Relaxed point defects in Sc4C3 (I-43d)

Each is one defect in a periodic cell, named by the atoms that it adds and removes. Nearby atoms may have rearranged, and its site needn't be the most stable one. Unless it was free, the lattice is the bulk crystal's, which may come from another functional.

One C vacancy (C23Sc32, charge +4), loosely relaxed in r2SCAN:
55
Lattice="-7.2031 -7.2031 0 -7.2031 0 -7.2031 0 -7.2031 -7.2031" pbc="T T T"
Sc -14.11 -13.988 -14.096
Sc -9.356 -8.609 -12.975
C -9.817 -10.768 -12.631
Sc -12.249 -12.07 -12.127
C -7.127 -5.461 -11.763
Sc -7.53 -10.428 -11.185
Sc -6.907 -7.624 -11.126
C -12.582 -9.953 -10.856
C -9.031 -8.122 -10.783
Sc -10.396 -10.42 -10.485
Sc -11.182 -7.564 -10.479
Sc -3.975 -7.656 -10.267
C -10.827 -12.635 -10.09
Sc -8.669 -12.953 -9.387
Sc -8.646 -5.759 -9.341
Sc -5.771 -5.041 -9.329
C -8.042 -10.807 -9.009
C -6.341 -7.18 -8.978
C -8.059 -3.602 -9.01
Sc -12.973 -9.367 -8.689
Sc -5.815 -9.328 -8.646
Sc -8.668 -8.659 -8.634
C -3.625 -9 -8.142
C -10.825 -8.976 -7.931
Sc -11.179 -6.753 -7.753
Sc -10.46 -3.966 -7.555
Sc -10.398 -11.191 -7.536
Sc -3.98 -6.845 -7.541
C -9.077 -6.347 -7.158
C -1.828 -6.287 -7.237
C -5.38 -4.456 -7.162
C -5.361 -11.958 -7.15
Sc -7.53 -11.183 -6.832
Sc -6.865 -6.821 -6.842
Sc -7.581 -3.918 -6.833
C -7.163 -9.012 -6.347
C -7.128 -1.745 -6.256
Sc -5.045 -2.336 -5.895
Sc -5.025 -9.301 -5.778
Sc -9.286 -8.688 -5.817
C -4.438 -7.204 -5.408
C -2.615 -3.64 -5.39
Sc -2.152 -5.798 -5.044
Sc -9.288 -5.72 -5
Sc -5.025 -5.108 -5.037
C -7.164 -5.396 -4.471
Sc -7.581 -10.49 -3.984
Sc -6.865 -7.587 -3.976
C -9.077 -8.064 -3.659
C -5.36 -2.448 -3.669
Sc -3.257 -3.238 -3.262
C -3.624 -5.407 -2.675
Sc -5.814 -5.079 -2.173
C -6.343 -7.228 -1.839
Sc -1.444 -1.446 -1.476

One C vacancy (C23Sc32, charge +1, atomic moments summing to 0.7 μB), loosely relaxed in r2SCAN:
55
Lattice="-7.2031 -7.2031 0 -7.2031 0 -7.2031 0 -7.2031 -7.2031" pbc="T T T"
Sc -14.1 -14.014 -14.076
Sc -9.36 -8.634 -12.965
C -9.86 -10.794 -12.619
Sc -12.24 -12.233 -12.206
C -7.182 -5.435 -11.716
Sc -7.545 -10.442 -11.182
Sc -6.897 -7.597 -11.147
C -12.594 -9.927 -10.827
C -9.028 -8.128 -10.785
Sc -10.427 -10.435 -10.473
Sc -3.971 -7.594 -10.419
Sc -11.176 -7.548 -10.448
C -10.811 -12.626 -10.014
Sc -8.662 -12.961 -9.387
Sc -8.65 -5.75 -9.354
Sc -5.764 -5.042 -9.361
C -8.08 -10.807 -9.009
C -6.297 -7.192 -9.002
C -8.073 -3.602 -9.01
Sc -12.967 -9.366 -8.658
Sc -5.786 -9.345 -8.663
Sc -8.661 -8.652 -8.633
C -3.619 -9.018 -8.15
C -10.81 -8.985 -8.009
Sc -3.972 -6.859 -7.571
Sc -11.176 -6.814 -7.6
Sc -10.453 -3.979 -7.556
Sc -10.427 -11.176 -7.547
C -5.387 -11.826 -7.166
C -9.014 -6.307 -7.203
C -1.825 -6.28 -7.234
C -5.391 -4.482 -7.192
Sc -6.848 -6.822 -6.853
Sc -7.545 -11.169 -6.837
Sc -7.566 -3.934 -6.842
C -7.165 -9.002 -6.332
C -7.182 -1.771 -6.305
Sc -5.028 -9.341 -5.763
Sc -9.304 -8.658 -5.784
Sc -5.036 -2.175 -5.815
C -4.455 -7.204 -5.408
C -2.657 -3.613 -5.401
Sc -2.158 -5.773 -5.054
Sc -5.028 -5.067 -5.053
Sc -9.306 -5.75 -5.033
C -7.167 -5.406 -4.487
Sc -7.567 -10.475 -3.975
Sc -6.848 -7.585 -3.965
C -5.386 -2.584 -3.652
C -9.014 -8.103 -3.615
Sc -3.25 -3.225 -3.26
C -3.618 -5.39 -2.667
Sc -5.785 -5.062 -2.156
C -6.298 -7.215 -1.816
Sc -1.448 -1.455 -1.463

One interstitial C atom (C25Sc32, charge +2), loosely relaxed in r2SCAN:
57
Lattice="-7.2031 -7.2031 0 -7.2031 0 -7.2031 0 -7.2031 -7.2031" pbc="T T T"
Sc -14.105 -14.044 -14.08
Sc -9.371 -8.645 -12.954
C -9.875 -10.795 -12.606
Sc -12.281 -12.134 -12.172
C -7.215 -5.398 -11.633
Sc -7.562 -10.453 -11.177
Sc -6.902 -7.582 -11.125
C -12.591 -9.936 -10.835
C -9.026 -8.132 -10.788
Sc -10.43 -10.437 -10.459
Sc -11.178 -7.568 -10.464
Sc -3.94 -7.615 -10.31
C -10.811 -12.62 -9.959
Sc -8.66 -12.955 -9.369
Sc -8.635 -5.733 -9.403
Sc -5.774 -5.042 -9.34
C -8.071 -10.807 -9.004
C -6.284 -7.206 -8.995
C -8.071 -3.603 -9.013
Sc -12.975 -9.371 -8.668
Sc -5.789 -9.372 -8.653
Sc -8.66 -8.663 -8.637
C -3.615 -9.004 -8.13
C -10.809 -8.988 -8.029
Sc -11.136 -6.791 -7.698
Sc -10.453 -3.965 -7.558
Sc -10.43 -11.178 -7.548
Sc -3.974 -6.845 -7.549
C -5.394 -11.759 -7.166
C -1.82 -6.282 -7.219
C -8.987 -6.203 -7.238
C -5.389 -4.465 -7.173
Sc -6.843 -6.832 -6.857
Sc -7.594 -3.985 -6.863
Sc -7.563 -11.166 -6.832
C -7.233 -1.823 -6.39
C -7.181 -8.991 -6.325
Sc -5.037 -9.335 -5.782
Sc -9.306 -8.676 -5.764
Sc -5.095 -2.28 -5.844
C -12.344 -7.228 -5.379
C -11.046 -7.153 -5.393
C -4.474 -7.203 -5.405
C -2.659 -3.622 -5.401
Sc -2.167 -5.773 -5.056
Sc -9.295 -5.73 -5.044
Sc -5.038 -5.073 -5.023
C -7.172 -5.42 -4.471
Sc -7.59 -10.432 -3.958
Sc -6.846 -7.582 -3.951
C -8.999 -8.197 -3.575
C -5.395 -2.645 -3.642
Sc -3.248 -3.243 -3.252
C -3.616 -5.408 -2.675
Sc -5.791 -5.045 -2.152
C -6.292 -7.208 -1.81
Sc -1.431 -1.475 -1.407

One interstitial C atom (C25Sc32, charge +4), loosely relaxed in r2SCAN:
57
Lattice="-7.2031 -7.2031 0 -7.2031 0 -7.2031 0 -7.2031 -7.2031" pbc="T T T"
Sc -13.539 -13.716 -14.074
C -8.123 -7.676 -13.812
Sc -9.706 -8.744 -12.764
C -9.909 -10.873 -12.528
Sc -12.206 -12.152 -12.12
C -7.181 -5.393 -11.59
Sc -7.613 -10.486 -11.112
Sc -6.873 -7.553 -11.143
C -12.596 -9.907 -10.81
C -9.034 -8.073 -10.752
Sc -4.005 -7.552 -10.453
Sc -11.215 -7.527 -10.392
Sc -10.454 -10.467 -10.348
C -10.792 -12.627 -9.727
Sc -8.602 -12.99 -9.401
Sc -8.627 -5.732 -9.363
Sc -5.796 -5.023 -9.289
C -8.104 -10.853 -8.966
C -6.249 -7.205 -8.962
C -8.034 -3.57 -8.953
Sc -12.96 -9.365 -8.678
Sc -5.775 -9.376 -8.661
Sc -8.616 -8.664 -8.625
C -10.773 -9.026 -8.085
C -3.635 -9.049 -8.096
Sc -10.503 -11.141 -7.552
Sc -11.003 -6.878 -7.62
Sc -4.015 -6.927 -7.624
Sc -10.482 -3.992 -7.528
C -5.44 -11.643 -7.152
C -1.635 -6.671 -7.153
C -8.951 -6.204 -7.2
C -5.469 -4.316 -7.125
Sc -7.603 -11.074 -6.786
Sc -6.852 -6.844 -6.823
Sc -7.647 -4.005 -6.816
C -7.248 -8.972 -6.293
C -7.352 -1.55 -6.341
Sc -5.159 -9.362 -5.783
Sc -5.051 -2.159 -5.788
Sc -9.383 -8.658 -5.728
C -11.708 -7.174 -5.453
C -4.449 -7.213 -5.429
C -2.629 -3.661 -5.423
Sc -9.351 -5.814 -5.028
Sc -5.051 -5.047 -5.044
Sc -2.15 -5.803 -4.94
C -7.21 -5.415 -4.439
Sc -7.582 -10.448 -3.938
Sc -6.846 -7.573 -3.928
C -5.436 -2.662 -3.666
C -9.018 -8.079 -3.579
Sc -3.263 -3.221 -3.27
C -3.565 -5.355 -2.732
Sc -5.741 -4.996 -2.19
C -6.135 -7.151 -1.811
Sc -1.506 -1.5 -1.459

One interstitial C atom (C25Sc32, charge +1, atomic moments summing to 0.7 μB), loosely relaxed in r2SCAN:
57
Lattice="-7.2031 -7.2031 0 -7.2031 0 -7.2031 0 -7.2031 -7.2031" pbc="T T T"
Sc -14.106 -14.047 -14.082
Sc -9.382 -8.647 -12.953
C -9.875 -10.802 -12.607
Sc -12.284 -12.154 -12.198
C -7.229 -5.389 -11.642
Sc -7.569 -10.453 -11.172
Sc -6.902 -7.573 -11.126
C -12.592 -9.928 -10.828
C -9.032 -8.148 -10.784
Sc -10.435 -10.438 -10.461
Sc -11.179 -7.563 -10.444
Sc -3.961 -7.591 -10.386
C -10.809 -12.618 -9.958
Sc -8.659 -12.956 -9.377
Sc -8.64 -5.732 -9.397
Sc -5.771 -5.043 -9.356
C -8.085 -10.806 -9.003
C -6.263 -7.209 -9.001
C -8.072 -3.605 -9.007
Sc -12.974 -9.369 -8.653
Sc -5.781 -9.374 -8.655
Sc -8.661 -8.656 -8.63
C -3.614 -9.013 -8.114
C -10.809 -8.994 -8.037
Sc -11.159 -6.815 -7.628
Sc -3.973 -6.848 -7.566
Sc -10.454 -3.969 -7.557
Sc -10.436 -11.176 -7.545
C -8.949 -6.216 -7.252
C -5.398 -11.728 -7.171
C -1.827 -6.266 -7.223
C -5.391 -4.479 -7.179
Sc -6.836 -6.833 -6.865
Sc -7.588 -3.987 -6.864
Sc -7.569 -11.162 -6.835
C -7.236 -1.825 -6.373
C -7.178 -8.993 -6.33
Sc -5.04 -9.336 -5.783
Sc -5.089 -2.255 -5.816
Sc -9.302 -8.66 -5.742
C -12.373 -7.214 -5.39
C -11.041 -7.174 -5.401
C -4.462 -7.205 -5.404
C -2.665 -3.611 -5.4
Sc -2.179 -5.768 -5.057
Sc -9.298 -5.748 -5.066
Sc -5.039 -5.074 -5.023
C -7.173 -5.419 -4.467
Sc -7.586 -10.425 -3.947
Sc -6.841 -7.582 -3.942
C -8.955 -8.2 -3.558
C -5.398 -2.682 -3.636
Sc -3.248 -3.239 -3.251
C -3.615 -5.398 -2.689
Sc -5.782 -5.04 -2.152
C -6.267 -7.204 -1.804
Sc -1.438 -1.478 -1.411

One interstitial C atom (C25Sc32, charge +3, atomic moments summing to 0.7 μB), loosely relaxed in r2SCAN:
57
Lattice="-7.2031 -7.2031 0 -7.2031 0 -7.2031 0 -7.2031 -7.2031" pbc="T T T"
Sc -13.602 -13.782 -14.118
C -8.171 -7.669 -13.804
Sc -9.696 -8.751 -12.756
C -9.898 -10.888 -12.531
Sc -12.21 -12.183 -12.15
C -7.186 -5.395 -11.591
Sc -7.615 -10.486 -11.12
Sc -6.879 -7.552 -11.142
C -12.598 -9.913 -10.808
C -9.031 -8.089 -10.746
Sc -10.459 -10.47 -10.359
Sc -11.213 -7.528 -10.39
Sc -3.997 -7.541 -10.437
C -10.793 -12.618 -9.717
Sc -8.6 -12.975 -9.389
Sc -8.623 -5.731 -9.357
Sc -5.797 -5.025 -9.293
C -8.099 -10.837 -8.976
C -6.254 -7.204 -8.965
C -8.03 -3.566 -8.947
Sc -12.966 -9.362 -8.673
Sc -5.779 -9.376 -8.659
Sc -8.624 -8.663 -8.612
C -10.778 -9.028 -8.076
C -3.631 -9.041 -8.098
Sc -11.024 -6.874 -7.603
Sc -4.004 -6.921 -7.603
Sc -10.5 -11.143 -7.544
Sc -10.479 -3.991 -7.529
C -5.423 -11.64 -7.151
C -1.618 -6.601 -7.167
C -8.956 -6.216 -7.201
C -5.465 -4.327 -7.126
Sc -7.594 -11.111 -6.806
Sc -6.85 -6.84 -6.825
Sc -7.643 -3.993 -6.803
C -7.339 -1.529 -6.353
C -7.244 -8.979 -6.306
Sc -5.158 -9.377 -5.783
Sc -5.064 -2.13 -5.79
Sc -9.383 -8.66 -5.729
C -11.664 -7.165 -5.426
C -4.466 -7.215 -5.419
C -2.636 -3.66 -5.414
Sc -9.355 -5.822 -5.026
Sc -2.146 -5.802 -4.955
Sc -5.052 -5.037 -5.037
C -7.206 -5.419 -4.442
Sc -7.582 -10.448 -3.938
Sc -6.838 -7.576 -3.94
C -5.438 -2.661 -3.663
C -9.011 -8.091 -3.577
Sc -3.268 -3.218 -3.267
C -3.56 -5.355 -2.73
Sc -5.736 -4.992 -2.185
C -6.116 -7.155 -1.838
Sc -1.504 -1.49 -1.456

One interstitial Sc atom (C24Sc33, charge +3), loosely relaxed in r2SCAN:
57
Lattice="-7.2031 -7.2031 0 -7.2031 0 -7.2031 0 -7.2031 -7.2031" pbc="T T T"
Sc -9.702 -8.974 -13.065
C -10.097 -10.953 -12.62
Sc -8.16 -7.206 -12.605
Sc -12.256 -12.278 -12.25
C -7.264 -5.46 -11.593
Sc -7.624 -10.392 -11.154
Sc -6.531 -7.68 -10.861
C -12.618 -9.946 -10.812
C -8.954 -8.268 -10.834
Sc -11.148 -7.551 -10.466
Sc -10.47 -10.462 -10.43
Sc -3.851 -7.519 -10.394
C -10.788 -12.594 -9.873
Sc -8.642 -12.919 -9.404
Sc -8.602 -5.731 -9.418
Sc -5.738 -5.024 -9.331
C -8.089 -10.806 -9.004
C -8.046 -3.604 -9.004
C -6.081 -7.223 -8.883
Sc -12.941 -9.387 -8.676
Sc -8.642 -8.693 -8.604
Sc -5.742 -9.42 -8.545
C -10.787 -9.02 -8.137
C -3.546 -9.075 -8.01
Sc -10.471 -11.151 -7.578
Sc -11.055 -6.892 -7.615
Sc -10.485 -4.089 -7.602
Sc -3.946 -6.858 -7.542
C -8.96 -6.292 -7.258
C -5.457 -11.781 -7.245
C -1.75 -6.142 -7.174
C -5.415 -4.465 -7.196
Sc -13.734 -6.731 -7.148
Sc -7.624 -11.22 -6.854
Sc -7.563 -3.979 -6.874
Sc -6.827 -6.857 -6.834
C -7.263 -1.748 -6.416
C -7.244 -9.031 -6.333
Sc -5.051 -2.132 -5.759
Sc -5.166 -9.403 -5.74
Sc -9.374 -8.612 -5.732
C -11.611 -7.204 -5.403
C -4.544 -7.205 -5.403
C -2.894 -3.457 -5.389
Sc -9.373 -5.799 -5.074
Sc -5.166 -5.006 -5.064
Sc -2.499 -5.436 -4.942
C -7.244 -5.379 -4.473
Sc -6.827 -7.552 -3.971
Sc -7.564 -10.431 -3.931
C -5.457 -2.629 -3.561
C -8.959 -8.117 -3.547
Sc -3.282 -3.118 -3.205
C -3.546 -5.335 -2.795
Sc -5.742 -4.991 -2.261
C -6.081 -7.187 -1.922
Sc -1.398 -1.477 -1.388

One interstitial Sc atom (C24Sc33, charge +2, atomic moments summing to 0.8 μB), loosely relaxed in r2SCAN:
57
Lattice="-7.2031 -7.2031 0 -7.2031 0 -7.2031 0 -7.2031 -7.2031" pbc="T T T"
Sc -9.675 -8.955 -13.054
C -10.099 -10.948 -12.614
Sc -8.159 -7.205 -12.606
Sc -12.264 -12.285 -12.241
C -7.28 -5.434 -11.568
Sc -7.622 -10.395 -11.149
Sc -6.542 -7.689 -10.884
C -12.62 -9.947 -10.814
C -8.946 -8.287 -10.814
Sc -11.139 -7.554 -10.474
Sc -10.472 -10.459 -10.435
Sc -3.856 -7.516 -10.389
C -10.789 -12.588 -9.865
Sc -8.637 -12.92 -9.409
Sc -8.602 -5.725 -9.423
Sc -5.742 -5.027 -9.33
C -8.077 -10.807 -9.004
C -8.048 -3.603 -9.004
C -6.072 -7.217 -8.886
Sc -12.944 -9.384 -8.677
Sc -5.746 -9.412 -8.557
Sc -8.636 -8.694 -8.6
C -10.788 -9.024 -8.144
C -3.549 -9.072 -8.011
Sc -10.473 -11.154 -7.573
Sc -11.059 -6.894 -7.62
Sc -10.487 -4.082 -7.595
Sc -3.935 -6.857 -7.534
C -8.961 -6.293 -7.259
C -5.453 -11.778 -7.233
C -1.742 -6.123 -7.194
C -5.417 -4.465 -7.194
Sc -13.745 -6.722 -7.124
Sc -7.623 -11.217 -6.859
Sc -7.571 -3.983 -6.873
Sc -6.821 -6.859 -6.837
C -7.28 -1.773 -6.44
C -7.247 -9.033 -6.331
Sc -5.061 -2.126 -5.768
Sc -5.16 -9.407 -5.743
Sc -9.374 -8.612 -5.73
C -11.599 -7.206 -5.402
C -4.578 -7.205 -5.403
C -2.896 -3.462 -5.395
Sc -9.374 -5.798 -5.075
Sc -5.16 -5.003 -5.061
Sc -2.472 -5.454 -4.954
C -7.247 -5.377 -4.474
Sc -6.821 -7.551 -3.969
Sc -7.572 -10.427 -3.932
C -5.453 -2.632 -3.572
C -8.961 -8.117 -3.546
Sc -3.284 -3.126 -3.211
C -3.548 -5.339 -2.794
Sc -5.745 -4.998 -2.249
C -6.072 -7.193 -1.919
Sc -1.399 -1.482 -1.382

C in place of one Sc atom (C25Sc31, charge +1), loosely relaxed in r2SCAN:
56
Lattice="-7.2031 -7.2031 0 -7.2031 0 -7.2031 0 -7.2031 -7.2031" pbc="T T T"
Sc -9.403 -8.555 -12.982
C -9.667 -10.732 -12.612
Sc -12.303 -12.344 -12.285
C -7.191 -5.342 -11.507
Sc -6.839 -7.507 -11.221
Sc -7.582 -10.482 -11.103
C -12.577 -9.797 -10.812
C -8.96 -8.107 -10.842
Sc -10.445 -10.439 -10.499
Sc -11.088 -7.59 -10.461
Sc -3.935 -7.556 -10.407
C -10.821 -12.568 -9.978
Sc -8.648 -5.736 -9.371
Sc -5.793 -5.091 -9.389
Sc -8.704 -12.945 -9.321
C -8.033 -10.807 -8.974
C -6.315 -7.208 -9.009
C -8.105 -3.587 -8.975
Sc -12.854 -9.55 -8.654
Sc -5.759 -9.359 -8.631
Sc -8.609 -8.661 -8.62
C -10.782 -8.985 -8.098
C -3.588 -8.974 -8.097
Sc -10.396 -11.188 -7.509
C -13.94 -7.815 -7.523
Sc -11.19 -6.849 -7.519
Sc -3.998 -6.815 -7.545
Sc -10.407 -3.941 -7.526
C -5.335 -11.533 -7.171
C -8.983 -6.239 -7.195
C -2.01 -6.028 -7.183
C -5.43 -4.4 -7.191
Sc -7.588 -3.95 -6.86
Sc -7.537 -11.32 -6.83
Sc -6.863 -6.857 -6.843
C -7.117 -1.549 -6.633
C -7.218 -9.004 -6.321
Sc -5.086 -9.365 -5.798
Sc -4.936 -2.121 -5.754
Sc -9.339 -8.622 -5.715
C -4.478 -7.209 -5.375
C -11.459 -7.219 -5.35
C -2.754 -3.548 -5.334
Sc -9.348 -5.774 -5.018
Sc -2.158 -5.714 -5.042
Sc -5.05 -5.042 -5.014
C -7.157 -5.44 -4.352
Sc -7.554 -10.411 -3.942
Sc -6.815 -7.576 -3.908
C -5.421 -2.661 -3.646
C -8.931 -8.069 -3.545
Sc -3.281 -3.247 -3.207
C -3.667 -5.421 -2.644
Sc -5.782 -5 -2.07
C -6.475 -7.245 -1.511
Sc -1.465 -1.459 -1.45

C in place of one Sc atom (C25Sc31, charge -1), loosely relaxed in r2SCAN:
56
Lattice="-7.2031 -7.2031 0 -7.2031 0 -7.2031 0 -7.2031 -7.2031" pbc="T T T"
Sc -9.424 -8.583 -12.973
C -9.712 -10.757 -12.607
Sc -12.288 -12.314 -12.271
C -7.187 -5.343 -11.516
Sc -6.839 -7.513 -11.204
Sc -7.554 -10.463 -11.104
C -12.584 -9.842 -10.843
C -8.956 -8.109 -10.828
Sc -10.441 -10.432 -10.483
Sc -11.09 -7.569 -10.441
Sc -3.923 -7.559 -10.405
C -10.827 -12.564 -9.967
Sc -8.672 -5.718 -9.356
Sc -5.805 -5.097 -9.384
Sc -8.706 -12.926 -9.328
C -8.008 -10.812 -8.982
C -6.31 -7.203 -8.996
C -8.069 -3.579 -8.966
Sc -12.838 -9.589 -8.678
Sc -5.754 -9.36 -8.639
Sc -8.6 -8.651 -8.612
C -10.755 -9.028 -8.18
C -3.575 -8.97 -8.11
Sc -10.397 -11.181 -7.501
Sc -11.371 -6.916 -7.524
Sc -3.999 -6.821 -7.542
Sc -10.407 -3.942 -7.533
C -13.681 -7.924 -7.432
C -5.329 -11.548 -7.176
C -9.002 -6.279 -7.206
C -2 -6.045 -7.194
C -5.422 -4.41 -7.184
Sc -7.533 -11.314 -6.832
Sc -6.876 -6.848 -6.834
Sc -7.59 -3.898 -6.833
C -7.262 -1.573 -6.639
C -7.223 -9.011 -6.364
Sc -5.104 -9.351 -5.798
Sc -5.043 -2.033 -5.842
Sc -9.362 -8.617 -5.721
C -4.486 -7.2 -5.371
C -11.431 -7.184 -5.331
C -2.709 -3.557 -5.345
Sc -9.363 -5.785 -5.044
Sc -2.148 -5.719 -5.033
Sc -5.043 -5.029 -5.007
C -7.163 -5.435 -4.358
Sc -7.576 -10.406 -3.936
Sc -6.828 -7.557 -3.828
C -5.426 -2.575 -3.658
C -8.943 -8.12 -3.563
Sc -3.281 -3.192 -3.231
C -3.65 -5.377 -2.713
Sc -5.784 -5.066 -2.047
C -6.455 -7.278 -1.497
Sc -1.368 -1.381 -1.38

C in place of one Sc atom (C25Sc31, charge -3), loosely relaxed in r2SCAN:
56
Lattice="-7.2031 -7.2031 0 -7.2031 0 -7.2031 0 -7.2031 -7.2031" pbc="T T T"
Sc -9.368 -8.543 -12.95
C -9.693 -10.702 -12.645
Sc -12.427 -12.312 -12.272
C -7.276 -5.323 -11.459
Sc -6.884 -7.515 -11.301
Sc -7.561 -10.444 -11.16
C -12.61 -9.898 -10.819
C -9.01 -8.098 -10.806
Sc -10.473 -10.399 -10.491
Sc -4.006 -7.572 -10.445
Sc -11.2 -7.521 -10.396
C -10.819 -12.574 -10.083
Sc -8.681 -12.942 -9.393
Sc -8.662 -5.713 -9.359
Sc -5.769 -5.018 -9.387
C -8.057 -10.816 -9.014
C -6.277 -7.204 -9.024
C -8.14 -3.523 -8.933
Sc -8.662 -8.639 -8.652
Sc -5.763 -9.372 -8.638
Sc -12.971 -9.221 -8.566
C -3.574 -8.967 -8.175
C -10.776 -9.047 -8.122
Sc -10.411 -11.214 -7.563
Sc -4.02 -6.839 -7.568
Sc -11.445 -6.891 -7.529
Sc -10.392 -3.919 -7.541
C -1.95 -6.134 -7.263
C -5.334 -11.506 -7.169
C -9.096 -6.397 -7.201
C -5.38 -4.563 -7.194
Sc -7.551 -11.31 -6.883
Sc -6.902 -6.806 -6.893
Sc -7.502 -3.793 -6.803
C -7.213 -9.008 -6.349
C -6.985 -1.609 -6.284
C -5.928 -0.583 -6.252
Sc -5.094 -9.388 -5.779
Sc -9.335 -8.641 -5.783
Sc -4.896 -2.403 -5.7
C -4.439 -7.234 -5.396
C -2.684 -3.587 -5.396
C -12.07 -7.364 -5.327
Sc -9.36 -5.698 -5.088
Sc -2.164 -5.724 -5.061
Sc -5.06 -5.113 -5.01
C -7.232 -5.396 -4.59
Sc -6.844 -7.538 -4.014
Sc -7.573 -10.395 -3.919
C -9.018 -8.066 -3.602
C -5.387 -2.837 -3.563
Sc -3.21 -3.198 -3.216
C -3.575 -5.358 -2.737
Sc -5.726 -4.996 -2.144
C -6.113 -7.151 -2.048
Sc -1.425 -1.33 -1.415

C in place of one Sc atom (C25Sc31, charge -5), loosely relaxed in r2SCAN:
56
Lattice="-7.2031 -7.2031 0 -7.2031 0 -7.2031 0 -7.2031 -7.2031" pbc="T T T"
Sc -9.259 -8.708 -12.95
C -9.936 -10.854 -12.596
Sc -12.274 -12.304 -12.289
C -7.187 -5.36 -11.544
Sc -6.855 -7.553 -11.346
Sc -7.473 -10.463 -11.214
C -12.56 -9.951 -10.825
C -8.966 -8.119 -10.804
Sc -10.418 -10.467 -10.469
Sc -3.916 -7.556 -10.391
Sc -11.143 -7.54 -10.415
C -10.75 -12.609 -9.93
Sc -8.604 -5.76 -9.385
Sc -5.735 -5.068 -9.377
Sc -8.625 -13.008 -9.281
C -7.925 -10.775 -9.03
C -6.281 -7.224 -9.047
C -7.999 -3.622 -8.988
Sc -12.93 -9.352 -8.682
Sc -5.738 -9.386 -8.676
Sc -8.609 -8.658 -8.66
C -3.581 -9.09 -8.176
C -10.781 -8.97 -8.133
Sc -10.401 -3.99 -7.556
Sc -10.418 -11.125 -7.489
Sc -11.322 -6.879 -7.537
Sc -3.919 -6.828 -7.518
C -5.321 -11.612 -7.198
C -1.664 -6.954 -7.196
C -8.998 -6.325 -7.23
C -1.995 -5.598 -7.183
C -5.351 -4.579 -7.227
Sc -7.496 -11.215 -6.888
Sc -6.836 -6.85 -6.881
Sc -7.476 -4.019 -6.825
C -7.175 -9.006 -6.297
C -7.117 -2.052 -6.057
Sc -5.01 -9.383 -5.78
Sc -9.357 -8.616 -5.714
Sc -4.979 -2.173 -5.714
C -4.459 -7.237 -5.387
C -11.494 -7.221 -5.335
C -2.786 -3.484 -5.315
Sc -9.361 -5.791 -5.052
Sc -2.117 -5.769 -5.066
Sc -4.963 -5.051 -5.061
C -7.163 -5.419 -4.603
Sc -6.799 -7.536 -3.975
Sc -7.529 -10.436 -3.948
C -5.34 -2.742 -3.578
C -8.928 -8.096 -3.545
Sc -3.201 -3.205 -3.187
C -3.533 -5.383 -2.738
Sc -5.709 -5.036 -2.146
C -6.041 -7.201 -1.966
Sc -1.402 -1.45 -1.363

C in place of one Sc atom (C25Sc31, charge -2, atomic moments summing to 0.7 μB), loosely relaxed in r2SCAN:
56
Lattice="-7.2031 -7.2031 0 -7.2031 0 -7.2031 0 -7.2031 -7.2031" pbc="T T T"
Sc -9.408 -8.586 -12.98
C -9.719 -10.761 -12.609
Sc -12.289 -12.318 -12.276
C -7.19 -5.347 -11.522
Sc -6.846 -7.522 -11.211
Sc -7.559 -10.46 -11.1
C -12.588 -9.831 -10.851
C -8.962 -8.113 -10.82
Sc -10.453 -10.431 -10.479
Sc -11.099 -7.577 -10.446
Sc -3.921 -7.559 -10.402
C -10.82 -12.565 -9.966
Sc -8.674 -5.721 -9.356
Sc -5.798 -5.082 -9.383
Sc -8.685 -12.935 -9.329
C -8.006 -10.81 -8.978
C -6.314 -7.199 -8.999
C -8.07 -3.588 -8.974
Sc -12.854 -9.566 -8.654
Sc -5.75 -9.359 -8.641
Sc -8.605 -8.655 -8.612
C -10.752 -9.028 -8.168
C -3.575 -8.966 -8.113
Sc -10.404 -11.181 -7.506
Sc -11.387 -6.917 -7.523
Sc -4 -6.821 -7.542
Sc -10.406 -3.941 -7.537
C -13.664 -7.92 -7.441
C -5.329 -11.537 -7.171
C -9.005 -6.289 -7.206
C -1.999 -6.049 -7.195
C -5.42 -4.418 -7.181
Sc -7.536 -11.318 -6.833
Sc -6.876 -6.841 -6.831
Sc -7.584 -3.88 -6.84
C -7.255 -1.579 -6.644
C -7.226 -9.013 -6.368
Sc -5.106 -9.356 -5.796
Sc -5.054 -2.03 -5.839
Sc -9.359 -8.616 -5.719
C -4.489 -7.19 -5.373
C -11.429 -7.185 -5.329
C -2.71 -3.56 -5.347
Sc -9.351 -5.781 -5.04
Sc -2.149 -5.725 -5.034
Sc -5.052 -5.027 -5.005
C -7.167 -5.425 -4.329
Sc -7.568 -10.403 -3.946
Sc -6.813 -7.572 -3.815
C -5.424 -2.576 -3.656
C -8.95 -8.131 -3.564
Sc -3.276 -3.194 -3.227
C -3.646 -5.383 -2.719
Sc -5.787 -5.062 -2.055
C -6.462 -7.27 -1.514
Sc -1.35 -1.386 -1.374
